Relaxed surfaces of Zn5CuPd3 (C2/m)

Miller indices refer to the conventional cell with roughly a = 8.2 Å, b = 11.7 Å, c = 5.3 Å, beta = 105.1°. A slab's termination, or an adsorbate's site, needn't be the most stable one. Unless it was free, the lattice is the bulk crystal's, which may come from another functional.

A (110) slab (4 Cu, 12 Pd and 20 Zn atoms), relaxed in r2SCAN with the first 12 atoms held:
36
Lattice="5.2767 0 0 1.0764 7.0877 0 0 0 25.433" pbc="T T F"
Pd 2.461 1.532 11.542
Zn 2.367 6.234 11.523
Zn 5.116 1.488 11.607
Cu 1.076 3.846 11.605
Zn 3.715 3.858 11.612
Pd 5.008 6.169 11.709
Pd 2.421 4.804 13.724
Zn 0 0 13.802
Zn 2.638 0 13.802
Zn 1.29 2.433 13.751
Pd 3.932 2.284 13.88
Zn 5.063 4.655 13.852
Zn 2.093 4.435 7.067
Zn 3.371 6.882 7.118
Zn 0.772 2.016 7.162
Zn 4.759 4.396 7.152
Pd 3.394 2.14 7.301
Pd 6.016 6.692 7.385
Pd 3.489 5.381 9.304
Cu 1.075 0.631 9.411
Zn 3.706 0.597 9.431
Zn 2.291 3.006 9.434
Pd 4.969 2.942 9.489
Zn 0.867 5.306 9.51
Pd 1.332 0.913 15.883
Zn 3.999 0.839 16.038
Zn 2.641 3.237 15.968
Cu 5.278 3.222 16.007
Zn 1.248 5.597 15.966
Pd 3.901 5.535 16.083
Pd 1.433 4.192 18.046
Pd 2.903 1.745 18.115
Cu 5.373 6.513 18.107
Zn 5.516 1.78 18.249
Zn 2.686 6.531 18.237
Zn 4.095 4.1 18.29

A (110) slab (4 Cu, 12 Pd and 20 Zn atoms), relaxed in r2SCAN:
36
Lattice="5.2767 0 0 1.0764 7.0877 0 0 0 25.4206" pbc="T T F"
Zn 2.332 6.234 7.035
Zn 5.06 1.495 7.062
Zn 3.689 3.808 7.184
Pd 2.386 1.5 7.3
Cu 0.999 3.817 7.294
Pd 4.995 6.142 7.405
Pd 2.413 4.827 9.313
Zn 0.015 0.032 9.393
Zn 2.65 0.001 9.435
Zn 1.281 2.451 9.403
Pd 3.941 2.297 9.515
Zn 5.053 4.663 9.495
Pd 1.35 0.929 11.511
Zn 2.644 3.244 11.601
Cu 5.283 3.248 11.627
Zn 1.237 5.605 11.603
Zn 3.99 0.854 11.694
Pd 3.885 5.561 11.679
Zn 5.487 1.771 13.727
Pd 1.392 4.151 13.742
Zn 4.039 4.108 13.817
Zn 2.633 6.468 13.819
Cu 5.27 6.464 13.794
Pd 2.851 1.696 13.91
Pd 0.259 0.328 15.905
Zn 5.5 5.05 15.925
Zn 2.92 0.174 16.018
Zn 1.551 2.624 15.986
Zn 4.186 2.593 16.028
Pd 2.864 4.886 16.107
Pd 5.558 3.571 18.016
Pd 1.815 1.125 18.121
Cu 4.278 5.896 18.127
Zn 1.588 5.905 18.236
Zn 4.417 1.13 18.359
Zn 2.945 3.479 18.386

A (13-2) slab (10 Cu, 30 Pd and 50 Zn atoms), relaxed in r2SCAN:
90
Lattice="8.2388 0 0 0.0653 13.6813 0 0 0 23.1453" pbc="T T F"
Zn 8.216 0.073 7.036
Zn 6.882 6.847 7.039
Zn 4.121 6.871 7.026
Zn 4.122 2.337 7.146
Zn 1.366 6.924 7.141
Zn 1.402 11.419 7.122
Zn 6.854 11.359 7.109
Zn 4.17 11.452 7.127
Zn 1.365 2.423 7.157
Zn 6.815 2.361 7.159
Pd 5.595 0.015 7.32
Pd 2.622 0.113 7.254
Pd 2.677 4.674 7.316
Cu 8.237 4.674 7.309
Pd 2.718 9.209 7.295
Cu 8.26 9.212 7.281
Pd 5.54 4.616 7.354
Pd 5.571 9.089 7.38
Zn 4.108 0.553 9.338
Pd 8.143 7.509 9.336
Pd 8.185 12.109 9.329
Zn 1.311 0.617 9.363
Cu 5.465 2.892 9.395
Pd 8.17 2.95 9.375
Zn 4.082 5.08 9.42
Zn 1.357 5.197 9.425
Zn 6.86 5.178 9.45
Pd 2.847 7.367 9.408
Zn 5.477 7.43 9.363
Zn 1.374 9.741 9.399
Zn 4.112 9.736 9.415
Zn 6.894 9.831 9.44
Pd 2.808 11.953 9.394
Cu 5.507 12.018 9.376
Zn 6.814 0.687 9.471
Pd 2.783 2.786 9.466
Pd 5.331 1.307 11.543
Pd 5.386 5.894 11.53
Zn 1.388 8 11.496
Pd 5.434 10.414 11.541
Zn 1.363 12.539 11.52
Pd 0.05 1.158 11.602
Zn 2.69 1.233 11.573
Zn 1.326 3.514 11.579
Zn 6.819 3.503 11.583
Zn 4.083 3.607 11.625
Pd 8.251 5.732 11.604
Cu 2.71 5.794 11.584
Zn 4.058 8.146 11.65
Zn 6.842 8.073 11.573
Pd 0.06 10.253 11.615
Cu 2.735 10.352 11.561
Zn 4.12 12.632 11.566
Zn 6.865 12.643 11.562
Zn 6.805 1.779 13.674
Zn 6.791 6.315 13.705
Zn 1.334 6.411 13.73
Zn 4.071 6.405 13.747
Pd 2.598 8.78 13.737
Zn 4.089 10.949 13.72
Zn 6.824 10.968 13.696
Zn 1.364 11.066 13.725
Cu 8.22 13.254 13.75
Pd 2.662 13.36 13.679
Zn 4.069 1.848 13.782
Zn 1.272 1.912 13.807
Pd 5.499 4.037 13.817
Cu 8.177 4.129 13.77
Pd 2.637 4.193 13.752
Pd 5.541 8.638 13.809
Zn 8.207 8.716 13.782
Pd 5.514 13.196 13.77
Pd 8.024 2.45 15.825
Pd 8.113 7.057 15.765
Pd 2.769 11.472 15.83
Cu 5.448 11.473 15.836
Pd 8.145 11.531 15.792
Pd 2.758 2.352 15.891
Pd 2.728 6.937 15.851
Cu 5.424 6.934 15.864
Zn 4.016 0.042 15.988
Zn 1.259 0.128 16
Zn 6.804 0.104 15.986
Zn 1.275 4.695 16.019
Zn 4.043 4.728 16.024
Zn 6.83 4.788 16.036
Zn 4.08 9.223 16.004
Zn 5.403 2.392 16.109
Zn 1.324 9.275 16.119
Zn 6.803 9.299 16.107

A (010) slab (4 Cu, 12 Pd and 20 Zn atoms), relaxed in r2SCAN:
36
Lattice="5.2767 0 0 2.1527 7.9536 0 0 0 24.1174" pbc="T T F"
Zn 1.414 1.418 7.07
Zn 3.715 3.977 7.144
Zn 6.015 6.536 7.07
Pd 4.092 1.214 7.269
Cu 1.076 3.977 7.286
Pd 3.337 6.74 7.269
Zn 2.638 0 9.054
Pd 2.508 2.702 9.13
Zn 5.154 2.663 9.126
Zn 2.276 5.29 9.126
Pd 4.921 5.251 9.13
Zn 0 0 9.171
Cu 1.076 3.977 11.041
Pd 3.942 1.195 11.066
Zn 1.304 1.415 11.111
Zn 3.715 3.977 11.089
Zn 6.126 6.538 11.111
Pd 3.488 6.759 11.066
Zn 2.638 0 13.029
Zn 5.049 2.562 13.006
Zn 2.38 5.392 13.006
Cu 0 0 13.076
Pd 2.411 2.782 13.051
Pd 5.018 5.172 13.051
Zn 1.076 3.977 14.946
Zn 1.199 1.313 14.992
Pd 3.845 1.274 14.987
Zn 6.23 6.64 14.992
Pd 3.585 6.679 14.987
Zn 3.715 3.977 15.063
Cu 0 0 16.832
Pd 2.261 2.763 16.848
Pd 5.169 5.191 16.848
Zn 2.638 0 16.973
Zn 4.939 2.559 17.047
Zn 2.49 5.394 17.047

A (021) slab (12 Cu, 36 Pd and 60 Zn atoms), relaxed in r2SCAN:
108
Lattice="8.2388 0 0 2.7554 15.5406 0 0 0 25.9146" pbc="T T F"
Zn 2.758 5.167 7.13
Pd 5.404 5.143 7.253
Pd 8.392 5.114 7.375
Zn 1.399 2.964 7.771
Zn 4.116 3.011 7.771
Zn 6.904 3.047 7.788
Zn 4.222 10.87 7.955
Zn 6.881 10.901 7.968
Zn 9.554 10.926 7.958
Cu 8.251 8.832 8.519
Pd 2.705 8.9 8.542
Cu 2.764 1.024 8.555
Pd 5.47 1.036 8.589
Pd 8.313 0.972 8.691
Pd 5.594 8.792 8.654
Zn 6.89 6.569 8.849
Zn 4.113 6.661 8.844
Zn 4.164 14.324 8.936
Zn 9.636 14.341 8.898
Zn 1.372 6.709 8.971
Zn 6.852 14.435 9.037
Pd 2.692 4.503 9.725
Pd 2.817 12.198 9.656
Cu 5.51 12.272 9.682
Pd 8.188 12.323 9.66
Pd 5.544 4.348 9.834
Cu 8.23 4.404 9.806
Zn 4.112 2.217 10.433
Zn 1.41 2.33 10.44
Zn 6.851 2.215 10.458
Zn 4.099 10.009 10.469
Zn 9.624 9.998 10.458
Zn 6.889 10.113 10.478
Pd 8.131 7.815 10.93
Pd 2.647 0.042 11.01
Pd 2.858 7.66 11.036
Zn 5.482 7.71 10.969
Zn 10.981 15.518 11.043
Pd 8.358 15.451 11.125
Zn 1.358 5.595 11.645
Zn 9.608 13.242 11.646
Zn 4.106 13.35 11.643
Zn 4.091 5.469 11.672
Zn 6.862 5.583 11.672
Zn 6.867 13.36 11.654
Cu 5.48 3.398 12.348
Pd 8.181 3.454 12.319
Cu 2.738 11.208 12.308
Pd 5.433 11.262 12.291
Pd 8.299 11.114 12.415
Pd 2.807 3.304 12.453
Zn 4.134 1.112 12.934
Zn 9.623 8.877 12.872
Zn 6.839 8.971 12.939
Zn 1.348 1.21 12.976
Zn 6.803 1.305 13.042
Zn 4.053 9.069 12.981
Pd 5.38 6.878 13.462
Pd 2.643 14.608 13.499
Pd 8.245 6.728 13.596
Cu 2.707 6.783 13.567
Pd 5.51 14.46 13.623
Cu 8.205 14.514 13.607
Zn 1.326 4.598 14.242
Zn 4.097 4.712 14.243
Zn 6.829 4.586 14.269
Zn 4.076 12.362 14.261
Zn 6.836 12.372 14.272
Zn 9.573 12.48 14.269
Pd 2.585 10.271 14.79
Zn 2.705 2.472 14.946
Pd 5.329 2.521 14.878
Pd 5.54 10.14 14.905
Zn 8.2 10.204 14.872
Pd 8.295 2.367 14.985
Zn 1.298 0.068 15.436
Zn 4.088 0.173 15.446
Zn 6.802 0.183 15.456
Zn 6.777 7.852 15.475
Zn 4.075 7.964 15.482
Zn 9.575 7.966 15.457
Pd 2.644 5.834 16.08
Cu 8.196 5.778 16.109
Pd 5.496 5.679 16.19
Cu 5.432 13.45 16.232
Pd 2.754 13.398 16.254
Pd 8.126 13.524 16.258
Zn 6.815 3.472 16.944
Zn 4.09 11.287 16.877
Zn 6.778 11.398 16.978
Zn 9.546 11.381 17.017
Zn 4.074 3.521 17.071
Zn 1.297 3.612 17.066
Pd 8.113 9.209 17.223
Pd 2.593 1.389 17.26
Pd 2.717 9.145 17.325
Pd 5.482 1.282 17.372
Cu 8.175 1.35 17.396
Cu 5.424 9.157 17.36
Zn 4.061 14.821 17.947
Zn 9.628 14.796 17.957
Zn 6.721 14.852 17.959
Zn 1.284 7.135 18.126
Zn 4.072 7.17 18.143
Zn 6.788 7.217 18.143
Pd 8.034 5.067 18.54
Pd 2.784 5.038 18.661
Zn 5.43 5.014 18.785
